Relaxed surfaces of NiScSb (F-43m)

Miller indices refer to the conventional cell with roughly a = 6.0 Å. A slab's termination, or an adsorbate's site, needn't be the most stable one. Unless it was free, the lattice is the bulk crystal's, which may come from another functional.

A (110) slab (7 Ni, 7 Sb and 7 Sc atoms), relaxed in r2SCAN+rVV10:
21
Lattice="4.2845 0 0 0 6.0592 0 0 0 27.7534" pbc="T T F"
Sb 2.142 4.504 7.327
Sc 2.142 1.47 7.53
Ni 0 6.008 7.639
Sb 0 1.553 9.601
Ni 2.142 3.003 9.606
Sc 0 4.566 9.571
Ni 0 0.028 11.742
Sc 2.142 1.53 11.739
Sb 2.142 4.564 11.731
Sb 0 1.544 13.877
Ni 2.142 3.05 13.877
Sc 0 4.573 13.877
Ni 0 0.028 16.011
Sc 2.142 1.53 16.015
Sb 2.142 4.564 16.022
Ni 2.142 3.003 18.147
Sb 0 1.553 18.153
Sc 0 4.566 18.182
Ni 0 6.008 20.115
Sc 2.142 1.47 20.223
Sb 2.142 4.504 20.426

A (110) slab (10 Ni, 10 Sb and 10 Sc atoms), relaxed in r2SCAN+rVV10 with the first 6 atoms held:
30
Lattice="4.2845 0 0 0 6.0592 0 0 0 34.1801" pbc="T T F"
Ni 0 0 16.019
Sc 2.142 1.515 16.019
Sb 2.142 4.544 16.019
Sb 0 1.515 18.161
Ni 2.142 3.03 18.161
Sc 0 4.544 18.161
Sb 2.142 4.474 7.329
Sc 2.142 1.439 7.533
Ni 0 5.98 7.64
Sb 0 1.525 9.604
Ni 2.142 2.974 9.609
Sc 0 4.538 9.574
Sc 2.142 1.501 11.741
Sb 2.142 4.535 11.734
Ni 0 6.058 11.745
Sb 0 1.516 13.879
Ni 2.142 3.026 13.884
Sc 0 4.545 13.877
Sc 2.142 1.515 20.303
Sb 2.142 4.546 20.301
Ni 0 6.055 20.297
Sb 0 1.505 22.447
Ni 2.142 3.029 22.435
Sc 0 4.53 22.439
Sc 2.142 1.508 24.606
Sb 2.142 4.554 24.576
Ni 0 6.004 24.571
Ni 2.142 2.95 26.54
Sc 0 4.469 26.647
Sb 0 1.444 26.851
